Relaxed surfaces of Ba2CrO5 (C2/m)

Miller indices refer to the conventional cell with roughly a = 14.3 Å, b = 5.9 Å, c = 7.3 Å, beta = 117.1°. A slab's termination, or an adsorbate's site, needn't be the most stable one. Unless it was free, the lattice is the bulk crystal's, which may come from another functional.

A (20-1) slab (8 Ba, 4 Cr and 20 O atoms), relaxed in r2SCAN:
32
Lattice="5.9466 0 0 2.9733 7.8054 0 0 0 27.706" pbc="T T F"
O 1.352 0.774 8.251
O 4.595 0.774 8.251
Cr 5.947 0.269 9.006
O 2.973 6.426 9.089
Ba 5.947 5.589 9.206
Ba 2.973 2.397 9.773
O 5.947 0.853 10.567
O 4.491 4.207 10.596
O 7.402 4.207 10.596
O 5.947 7.144 11.368
Ba 2.973 5.837 11.795
Ba 5.947 3.05 12.166
O 2.973 1.797 12.39
Cr 2.973 0.203 12.769
O 4.607 7.612 13.641
O 7.286 7.612 13.641
O 4.313 4.386 14.065
O 7.581 4.386 14.065
Cr 2.973 3.989 14.937
O 2.973 2.395 15.316
Ba 5.947 1.142 15.54
Ba 5.947 6.16 15.911
O 2.973 4.854 16.338
O 5.947 3.339 17.139
O 4.429 7.791 17.11
O 7.465 7.791 17.11
Ba 2.973 1.796 17.933
Ba 2.973 6.409 18.5
O 5.947 5.571 18.617
Cr 5.947 3.923 18.7
O 1.352 3.418 19.455
O 4.595 3.418 19.455

A (310) slab (12 Ba, 6 Cr and 30 O atoms), relaxed in r2SCAN with the first 16 atoms held:
48
Lattice="7.5337 0 0 -3.1901 11.0283 0 0 0 25.2645" pbc="T T F"
O -1.995 7.863 11.397
O 1.556 6.088 11.719
O 4.344 2.598 11.768
O -0.601 4.458 11.77
O 3.941 9.939 11.96
Ba 2.431 1.301 12.484
Ba 4.247 4.975 12.481
Cr 4.884 8.747 12.613
Cr 0.613 5.099 12.651
Ba 6.256 1.517 12.781
Ba 1.25 8.871 12.784
O 1.556 3.907 13.304
O 4.344 0.22 13.497
O 3.941 7.758 13.546
O -1.436 9.388 13.494
O -0.041 5.983 13.868
O 0.818 1.487 7.839
O -0.54 9.273 8.146
O -0.535 3.747 8.428
O 4.169 7.735 8.491
O 1.65 10.839 8.629
Cr 0.491 2.581 8.988
Ba 4.393 10.067 9.036
Ba 2.421 6.229 9.055
Ba -1.406 6.521 9.145
Ba 4.551 2.66 9.341
Cr 0.496 9.853 9.259
O 1.887 3.27 9.517
O 4.343 5.085 9.91
O 1.226 8.565 9.995
O -0.272 1.715 10.197
O -0.398 10.686 10.372
O 5.896 3.16 14.892
O 1.426 1.102 15.068
O 4.271 5.28 15.269
O 1.154 8.761 15.354
O 3.61 10.576 15.747
Ba 4.136 0.157 15.924
Cr 5.001 3.993 16.005
Ba -0.63 7.325 16.12
Ba 1.104 3.778 16.228
Ba 3.076 7.617 16.21
Cr 0.662 0.236 16.277
O 3.847 3.007 16.635
O 1.328 6.111 16.773
O -1.501 10.099 16.836
O 6.037 4.573 17.118
O 0.336 1.33 17.426
